Relaxed point defects in Ag3SbTe4 (C2/m)

Each is one defect in a periodic cell, named by the atoms that it adds and removes. Nearby atoms may have rearranged, and its site needn't be the most stable one. Unless it was free, the lattice is the bulk crystal's, which may come from another functional.

One Sb vacancy (Ag18Sb5Te24), relaxed in r2SCAN+rVV10:
47
Lattice="5.7539 4.1797 8.547 5.9958 -4.1797 -8.5063 5.8749 12.5391 0.0204" pbc="T T T"
Ag 8.92 2.069 -6.381
Ag 8.9 6.274 -6.35
Te 5.914 -2.263 -6.253
Te 8.817 4.182 -4.536
Sb 5.967 0.007 -4.282
Sb 11.779 4.173 -4.184
Ag 11.81 8.359 -4.223
Te 8.929 -0.002 -3.929
Te 8.914 8.28 -3.909
Te 5.81 6.099 -2.24
Te 11.831 6.443 -2.213
Ag 8.826 2.111 -2.085
Te 11.678 2.077 -2.067
Te 5.978 2.158 -2.127
Ag 8.833 6.238 -2.055
Ag 8.852 10.444 -2.087
Ag 14.721 10.445 -2.095
Te 11.732 10.458 -1.978
Te 2.87 0.068 -0.281
Te 14.642 8.363 -0.27
Te 8.65 4.2 -0.217
Ag 11.743 0.033 0.046
Sb 5.872 0.054 0.033
Ag 5.875 4.18 0.02
Sb 5.878 8.305 0.007
Ag 11.756 8.326 0.035
Te 3.1 4.16 0.258
Te 8.88 8.292 0.322
Te 14.732 12.536 0.372
Te 5.893 10.441 2.039
Ag 2.917 2.122 2.096
Te 11.821 6.282 2.148
Te 11.657 10.402 2.147
Ag 8.772 10.455 2.148
Ag 8.809 2.118 2.183
Te 5.772 6.202 2.168
Ag 8.814 6.224 2.16
Te 5.939 2.261 2.28
Te 8.711 12.619 3.97
Te 8.726 4.205 4.052
Ag 11.662 8.263 4.188
Sb 11.689 12.539 4.304
Ag 5.841 4.276 4.4
Te 8.778 8.334 4.536
Ag 8.69 6.316 6.428
Ag 8.694 10.422 6.405
Te 11.722 14.676 6.461
